Relaxed surfaces of GeMgCs2Se4 (I-42m)

Miller indices refer to the conventional cell with roughly a = 8.3 Å, c = 6.8 Å. A slab's termination, or an adsorbate's site, needn't be the most stable one. Unless it was free, the lattice is the bulk crystal's, which may come from another functional.

A (110) slab (6 Cs, 3 Ge, 3 Mg and 12 Se atoms), relaxed in r2SCAN+rVV10:
24
Lattice="6.8014 0 0 -3.4007 5.9297 0 0 0 34.1691" pbc="T T F"
Cs 0.164 2.897 8.142
Se 4.884 0.098 9.095
Se -1.515 4.108 10.916
Mg 3.372 5.881 10.933
Ge 3.38 0.033 10.951
Se 1.834 1.827 10.994
Se 1.524 5.927 12.769
Cs -0.025 2.96 14.002
Cs 3.378 2.961 14.024
Se -1.87 5.927 15.255
Se 5.277 1.828 17.085
Se 1.875 4.094 17.085
Mg 0.003 5.925 17.085
Ge 3.4 5.926 17.085
Se -1.87 5.927 18.914
Cs 3.378 2.961 20.146
Cs -0.025 2.96 20.167
Se 1.524 5.927 21.4
Ge 3.38 0.033 23.218
Se 1.834 1.827 23.175
Mg 3.372 5.881 23.237
Se -1.515 4.108 23.253
Se 4.884 0.098 25.075
Cs 0.164 2.897 26.027

A (100) slab (6 Cs, 3 Ge, 3 Mg and 12 Se atoms), relaxed in r2SCAN+rVV10:
24
Lattice="6.8014 0 0 0 8.3859 0 0 0 27.3333" pbc="T T F"
Se 1.512 1.278 8.099
Se 5.29 7.108 8.099
Cs 3.401 4.193 9.243
Ge 0 0 9.394
Mg 3.401 0 9.36
Cs 0 4.193 9.525
Se 5.254 1.294 10.701
Se 1.547 7.092 10.701
Se 1.881 2.931 12.338
Se 4.92 5.455 12.338
Cs 0 0 13.667
Cs 3.401 0 13.667
Mg 0 4.193 13.667
Ge 3.401 4.193 13.667
Se 4.92 2.931 14.995
Se 1.881 5.455 14.995
Se 1.547 1.294 16.633
Se 5.254 7.092 16.633
Cs 0 4.193 17.808
Ge 0 0 17.94
Mg 3.401 0 17.973
Cs 3.401 4.193 18.091
Se 5.29 1.278 19.234
Se 1.512 7.108 19.234

A (110) slab (8 Cs, 4 Ge, 4 Mg and 16 Se atoms), relaxed in r2SCAN+rVV10 with the first 12 atoms held:
32
Lattice="6.8014 0 0 -3.4007 5.9297 0 0 0 40.0988" pbc="T T F"
Ge 0 0 17.085
Mg 3.401 0 17.085
Se 5.271 1.815 17.085
Se 1.87 4.114 17.085
Se 1.531 0 18.9
Cs 0 2.965 20.049
Cs 3.401 2.965 20.049
Se 4.931 0 21.199
Mg 0 0 23.014
Ge 3.401 0 23.014
Se 1.87 1.815 23.014
Se -1.531 4.114 23.014
Cs 0.169 2.899 8.141
Se 4.893 0.1 9.097
Se -1.51 4.11 10.914
Mg 3.378 5.883 10.94
Ge 3.385 0.035 10.952
Se 1.84 1.829 10.993
Se 1.526 5.928 12.772
Cs -0.028 2.965 14.008
Cs 3.375 2.962 14.026
Se 1.527 0.001 15.25
Se 4.928 0.001 24.848
Cs -0.026 2.962 26.073
Cs 3.372 2.965 26.091
Se -1.875 5.928 27.327
Ge -0.015 0.035 29.147
Se 5.241 1.829 29.106
Se 1.891 4.11 29.185
Mg -0.023 5.883 29.159
Se 1.492 0.1 31.001
Cs 3.57 2.899 31.958
